Relaxed structures: Fm-3m TiN(100) on Cmcm NbB(010)

9 cells of TiN(100) on 8 of NbB(010), with [01-1] along [101]; the film is strained by +3.7% and −0.3% in the plane and −0.4% along its normal. The learned potential PET-MAD placed the film on the substrate, for up to three pairs of terminations. DFT then relaxed up to 6 Å on each side of the interface, with the rest of the substrate held and the rest of the film rigid, and the same atoms of each slab alone.

The interface (48 B, 54 N, 48 Nb and 54 Ti atoms), relaxed in r2SCAN+rVV10:
204
Lattice="6.3284 6.5845 0 -6.3284 6.5845 0 0 0 38.4" pbc="T T F"
Nb -2.376 3.291 7.207
Nb 0.788 3.291 7.207
Nb -5.54 6.583 7.207
Nb -2.376 6.583 7.207
Nb 0.788 6.583 7.207
Nb 3.952 6.583 7.207
Nb -2.376 9.876 7.207
Nb 0.788 9.876 7.207
B -0.794 1.641 7.944
B -3.958 4.934 7.944
B -0.794 4.934 7.944
B 2.37 4.934 7.944
B -3.958 8.226 7.944
B -0.794 8.226 7.944
B 2.37 8.226 7.944
B -0.794 11.518 7.944
B 0.789 1.645 8.929
B -2.375 4.937 8.929
B 0.789 4.937 8.929
B 3.953 4.937 8.929
B -2.375 8.229 8.929
B 0.789 8.229 8.929
B 3.954 8.229 8.929
B 0.789 11.521 8.929
Nb -0.79 3.29 9.688
Nb 2.374 3.29 9.688
Nb -3.954 6.582 9.688
Nb -0.79 6.582 9.688
Nb 2.374 6.582 9.688
Nb 5.538 6.582 9.688
Nb -0.79 9.874 9.688
Nb 2.374 9.874 9.688
Nb 0.791 1.647 11.505
Nb -2.373 4.939 11.505
Nb 0.791 4.939 11.505
Nb 3.955 4.939 11.505
Nb -2.373 8.231 11.505
Nb 0.791 8.231 11.505
Nb 3.955 8.231 11.505
Nb 0.791 11.524 11.505
B -0.791 3.292 12.26
B 2.373 3.292 12.26
B -3.955 6.584 12.26
B -0.791 6.584 12.26
B 2.373 6.584 12.26
B 5.537 6.584 12.26
B -0.791 9.877 12.26
B 2.373 9.877 12.26
B -2.373 3.292 13.285
B 0.791 3.292 13.285
B -5.537 6.585 13.285
B -2.373 6.585 13.285
B 0.791 6.584 13.285
B 3.955 6.584 13.285
B -2.373 9.877 13.285
B 0.791 9.877 13.285
Nb -0.794 1.647 14.025
Nb -3.955 4.936 14.035
Nb -0.792 4.943 14.035
Nb 2.374 4.943 14.035
Nb -3.953 8.232 14.025
Nb -0.79 8.232 14.042
Nb 2.372 8.232 14.042
Nb -0.791 11.52 14.035
Nb 0.791 3.306 15.838
Nb -5.538 6.58 15.835
Nb -2.381 3.3 15.891
Nb -2.365 6.583 15.888
Nb 0.791 6.593 15.899
Nb 3.947 6.583 15.888
Nb -2.366 9.885 15.891
Nb 0.791 9.874 15.899
B -0.808 1.651 16.582
B -3.939 8.236 16.582
B -0.788 4.928 16.694
B 2.37 4.928 16.694
B -3.958 4.957 16.694
B -0.785 8.234 16.692
B 2.366 8.234 16.693
B -0.789 11.541 16.694
B 0.79 1.653 17.479
B -2.374 4.943 17.628
B 0.791 4.937 17.609
B 3.956 4.943 17.629
B -2.378 8.235 17.596
B 3.959 8.235 17.596
B 0.791 11.534 17.609
B 0.791 8.234 17.653
Nb -0.672 3.173 18.446
Nb 2.253 3.172 18.446
Nb -4.082 6.711 18.432
Nb 5.663 6.71 18.432
Nb -0.85 6.53 18.48
Nb 2.432 6.529 18.48
Nb -0.843 9.945 18.484
Nb 2.424 9.946 18.484
N -1.271 1.702 20.512
N 0.788 3.817 20.511
N -5.54 6.152 20.484
N -3.481 8.286 20.511
Ti 0.788 1.68 20.722
N -3.47 3.844 20.654
N -1.279 6.12 20.654
N 2.856 6.12 20.654
N -1.282 10.429 20.653
Ti -1.397 3.99 20.817
Ti 2.974 3.991 20.817
Ti -3.347 5.983 20.823
Ti 0.788 5.997 20.799
Ti 4.923 5.984 20.823
Ti -1.358 8.266 20.798
N 0.789 8.264 20.836
Ti 2.931 8.267 20.8
Ti 0.788 10.613 20.771
Ti -1.294 1.698 22.792
N 0.788 1.693 22.757
Ti -3.452 3.843 22.812
Ti 0.788 3.804 22.778
N -1.314 3.89 22.814
N 2.89 3.89 22.814
N -3.438 6.087 22.815
Ti -1.304 6.131 22.814
N 0.788 6.073 22.82
Ti 2.88 6.13 22.814
N 5.014 6.087 22.815
Ti -5.54 6.16 22.782
Ti -3.458 8.282 22.792
N -1.321 8.281 22.809
Ti 0.787 8.298 22.785
N 2.897 8.281 22.809
Ti -1.3 10.427 22.811
N 0.788 10.493 22.812
N -1.323 1.7 24.893
Ti 0.788 1.698 24.862
N -3.429 3.885 24.905
Ti -1.318 3.917 24.879
N 0.788 3.883 24.893
Ti 2.893 3.917 24.879
N -5.54 6.096 24.893
Ti -3.434 6.067 24.878
N -1.323 6.095 24.908
Ti 0.788 6.068 24.896
N 2.899 6.095 24.908
Ti 5.01 6.067 24.879
N -3.429 8.285 24.893
Ti -1.318 8.28 24.89
N 0.788 8.282 24.925
Ti 2.895 8.28 24.89
N -1.323 10.47 24.905
Ti 0.788 10.496 24.896
Ti -1.322 1.697 26.997
N 0.789 1.697 26.971
Ti -3.432 3.892 26.997
N -1.32 3.892 26.971
Ti 0.787 3.892 26.997
N 2.898 3.892 26.971
Ti -5.541 6.087 26.997
N -3.43 6.086 26.971
Ti -1.322 6.087 26.997
N 0.789 6.086 26.971
Ti 2.897 6.087 26.997
N 5.008 6.086 26.971
Ti -3.432 8.282 26.997
N -1.32 8.281 26.971
Ti 0.787 8.282 26.997
N 2.898 8.281 26.971
Ti -1.322 10.477 26.997
N 0.789 10.476 26.971
N -1.321 1.696 29.088
Ti 0.787 1.696 29.069
N -3.431 3.89 29.088
Ti -1.323 3.891 29.069
N 0.788 3.89 29.088
Ti 2.896 3.891 29.069
N -5.54 6.085 29.088
Ti -3.432 6.086 29.069
N -1.321 6.085 29.088
Ti 0.787 6.086 29.069
N 2.898 6.085 29.088
Ti 5.006 6.086 29.069
N -3.431 8.28 29.088
Ti -1.323 8.28 29.069
N 0.788 8.28 29.088
Ti 2.896 8.28 29.069
N -1.321 10.475 29.088
Ti 0.787 10.475 29.069
Ti -1.321 1.694 31.054
Ti -3.43 3.889 31.054
Ti 0.789 3.889 31.054
Ti -5.54 6.084 31.054
Ti -1.321 6.084 31.054
Ti 2.898 6.084 31.054
Ti -3.43 8.279 31.054
Ti 0.789 8.279 31.054
Ti -1.321 10.473 31.054
N 0.79 1.698 31.22
N -1.32 3.893 31.22
N 2.899 3.893 31.22
N -3.429 6.088 31.22
N 0.79 6.088 31.22
N 5.009 6.088 31.22
N -1.32 8.283 31.22
N 2.899 8.283 31.22
N 0.79 10.477 31.22

The strained slab of Fm-3m TiN(100) alone (54 N and 54 Ti atoms), relaxed in r2SCAN+rVV10:
108
Lattice="6.3284 6.5845 0 -6.3284 6.5845 0 0 0 24" pbc="T T F"
N -1.323 1.726 6.737
N -3.432 3.921 6.737
N 0.787 3.921 6.737
N -5.542 6.115 6.737
N -1.323 6.116 6.737
N 2.896 6.116 6.737
N -3.432 8.311 6.737
N 0.787 8.31 6.737
N -1.322 10.506 6.737
Ti 0.787 1.727 6.896
Ti -1.323 3.921 6.897
Ti 2.897 3.921 6.897
Ti -3.432 6.115 6.897
Ti 0.787 6.115 6.897
Ti 5.006 6.116 6.897
Ti -1.323 8.311 6.896
Ti 2.896 8.311 6.896
Ti 0.787 10.505 6.897
Ti -1.323 1.726 8.907
N 0.787 1.726 8.851
Ti -3.432 3.92 8.907
N -1.323 3.921 8.851
Ti 0.787 3.92 8.907
N 2.897 3.921 8.851
Ti -5.541 6.117 8.907
N -3.432 6.115 8.851
Ti -1.323 6.117 8.907
N 0.787 6.115 8.851
Ti 2.896 6.117 8.907
N 5.006 6.116 8.851
Ti -3.432 8.311 8.907
N -1.323 8.311 8.851
Ti 0.787 8.311 8.907
N 2.896 8.311 8.851
Ti -1.323 10.504 8.907
N 0.787 10.506 8.851
Ti 0.787 1.726 10.947
Ti -1.322 3.921 10.947
Ti 2.897 3.922 10.947
Ti -3.432 6.116 10.947
Ti 0.787 6.116 10.947
Ti 5.006 6.116 10.947
Ti -1.322 8.311 10.947
Ti 2.897 8.311 10.947
Ti 0.787 10.506 10.947
N -1.322 1.727 10.986
N -3.432 3.921 10.986
N 0.787 3.921 10.986
N -5.541 6.116 10.986
N -1.322 6.116 10.986
N 2.897 6.116 10.986
N -3.432 8.311 10.986
N 0.787 8.311 10.986
N -1.322 10.506 10.986
N 0.788 1.726 13.038
N -1.321 3.921 13.038
N 2.897 3.921 13.038
N -3.431 6.115 13.038
N 0.788 6.115 13.038
N 5.007 6.115 13.038
N -1.321 8.31 13.038
N 2.897 8.31 13.038
N 0.788 10.505 13.038
Ti -1.323 1.727 13.065
Ti -3.433 3.921 13.065
Ti 0.786 3.921 13.065
Ti -5.542 6.116 13.065
Ti -1.323 6.116 13.065
Ti 2.896 6.116 13.065
Ti -3.433 8.311 13.065
Ti 0.786 8.311 13.065
Ti -1.323 10.506 13.065
Ti 0.786 1.725 15.136
Ti -1.323 3.92 15.136
Ti 2.896 3.92 15.136
Ti -3.433 6.115 15.136
Ti 0.786 6.115 15.136
Ti 5.005 6.115 15.136
Ti -1.323 8.31 15.136
Ti 2.895 8.31 15.136
Ti 0.786 10.504 15.136
N -1.322 1.725 15.156
N -3.431 3.919 15.156
N 0.787 3.919 15.156
N -5.541 6.114 15.156
N -1.322 6.114 15.156
N 2.897 6.114 15.156
N -3.431 8.309 15.156
N 0.787 8.309 15.156
N -1.322 10.504 15.156
Ti -1.322 1.723 17.121
Ti -3.431 3.918 17.121
Ti 0.788 3.918 17.121
Ti -5.54 6.113 17.121
Ti -1.322 6.113 17.121
Ti 2.897 6.113 17.121
Ti -3.431 8.308 17.121
Ti 0.788 8.308 17.121
Ti -1.321 10.503 17.121
N 0.789 1.727 17.288
N -1.321 3.922 17.288
N 2.898 3.922 17.288
N -3.43 6.117 17.288
N 0.789 6.117 17.288
N 5.008 6.117 17.288
N -1.321 8.312 17.288
N 2.898 8.312 17.288
N 0.789 10.507 17.288
